Relaxed point defects in Ba2BiV2PO11 (P21/c)

Each is one defect in a periodic cell, named by the atoms that it adds and removes. Nearby atoms may have rearranged, and its site needn't be the most stable one. Unless it was free, the lattice is the bulk crystal's, which may come from another functional.

One O vacancy (Ba16Bi8O87P8V16), relaxed in r2SCAN:
135
Lattice="2.4467 7.7257 -10.6506 -2.4467 7.7257 10.6506 9.825 15.4514 10.6255" pbc="T T T"
Ba 2.22 9.617 -6.559
O 2.565 7.261 -4.99
O 2.616 12.081 -5.027
V 3.095 7.92 -3.557
O 2.877 9.698 -3.633
V 3.057 11.484 -3.541
O 4.63 14.986 -3.198
O 4.577 12.126 -3.109
O 1.924 12.051 -2.453
O 1.866 4.348 -2.426
O 2.048 7.368 -2.389
Bi 6.682 15.493 -2.355
O 8.766 18.861 -2.098
O 6.018 17.715 -1.325
Ba 0.906 9.698 -1.217
O 6.631 13.216 -1.198
Ba 3.566 13.337 -0.625
O 3.869 10.566 -0.533
P 5.058 9.696 -0.224
O 4.622 15.966 -0.197
P 4.96 17.46 -0.192
O 7.439 15.07 0.246
O 1.412 7.337 0.328
O 1.395 14.812 0.32
O 1.355 11.918 0.378
O 8.325 20.322 0.549
O 1.616 4.49 0.568
Ba 8.7 17.543 0.62
O 5.718 17.739 1.178
Ba 11.337 21.164 1.172
O 6.095 13.248 1.273
O 1.719 17.254 1.544
V 1.944 11.363 1.832
V 1.836 15.479 1.77
V 1.875 7.776 1.858
O 1.791 9.572 1.889
O 3.504 12.018 2.077
O 3.345 6.971 2.264
O 3.334 14.844 2.293
Bi 5.562 15.401 2.323
O 10.16 23.595 2.272
Bi 5.129 19.259 2.803
O 0.703 7.182 2.885
Bi 5.544 11.554 2.933
O 0.681 14.991 2.872
O 0.919 11.971 2.989
O 7.738 18.708 3.126
O 1.542 3.988 3.156
O 7.589 15.851 3.214
V 9.207 19.425 3.478
O 9.34 21.238 3.512
V 9.15 23.015 3.457
O 4.934 9.423 4.008
O 4.887 17.112 3.956
Ba -0.292 9.637 4.116
O 5.371 13.883 4.125
O 5.326 21.553 4.197
Ba 2.327 13.647 4.71
Ba 2.332 5.969 4.849
O 2.596 8.763 4.799
O 2.562 16.544 4.843
O 9.723 23.626 4.898
O 9.679 18.895 4.99
P 3.792 9.634 5.087
O 3.489 11.142 5.133
P 3.808 17.351 5.09
O 3.611 18.879 5.148
O 6.298 12.039 5.516
P 6.014 13.551 5.534
P 5.966 21.313 5.612
O 0.082 7.312 5.714
O 0.174 12.028 5.66
Ba 7.511 17.294 5.79
O 6.232 19.815 5.847
O 7.207 14.412 5.851
O 7.165 22.188 5.861
Ba 7.494 24.979 5.856
Ba 10.086 21.291 6.44
O 4.454 9.302 6.49
O 4.512 16.992 6.463
O 4.841 13.768 6.587
O 4.77 21.603 6.648
V 0.626 7.903 7.171
O 0.43 9.692 7.179
V 0.57 11.48 7.171
O 2.196 15.022 7.454
Bi 4.295 11.617 7.637
O 2.074 12.15 7.633
O 8.915 18.863 7.628
Bi 4.427 19.367 7.581
O 8.905 26.655 7.612
O 9.124 15.896 7.697
O 9.099 23.673 7.699
O -0.404 7.309 8.324
Bi 4.297 15.492 8.268
O 6.444 23.712 8.344
O 6.473 16.033 8.36
O 6.362 18.868 8.662
V 7.984 15.339 8.773
V 7.946 19.488 8.815
O 8.173 21.272 8.802
V 7.969 23.059 8.758
V 7.889 27.213 8.8
O 8.094 13.548 8.87
O 3.749 17.578 9.338
Ba -1.544 9.674 9.442
O 4.11 13.181 9.43
Ba 1.131 13.532 9.905
O 8.469 26.59 10.231
O 8.443 15.923 10.257
O 8.58 18.922 10.254
O 8.406 23.612 10.26
O 1.304 10.652 10.368
O 2.271 15.924 10.532
P 4.708 13.477 10.864
O 5.01 14.987 10.897
P 4.806 21.266 10.868
Ba 6.294 17.535 11.209
O 6.05 20.473 11.17
Ba 8.938 21.256 11.743
O 3.302 17.772 11.811
O 3.481 13.27 11.866
V -0.213 11.234 12.4
O 7.735 23.562 12.936
Bi 3.101 15.388 12.974
O 7.909 26.571 13.041
O 8.037 18.918 13.054
O 5.342 18.78 13.613
O 5.126 15.91 13.863
V 6.843 19.441 14.104
V 6.727 22.998 14.128
O 6.969 21.222 14.238
O 7.234 18.837 15.594
O 7.279 23.655 15.552
Ba 7.648 21.275 17.13
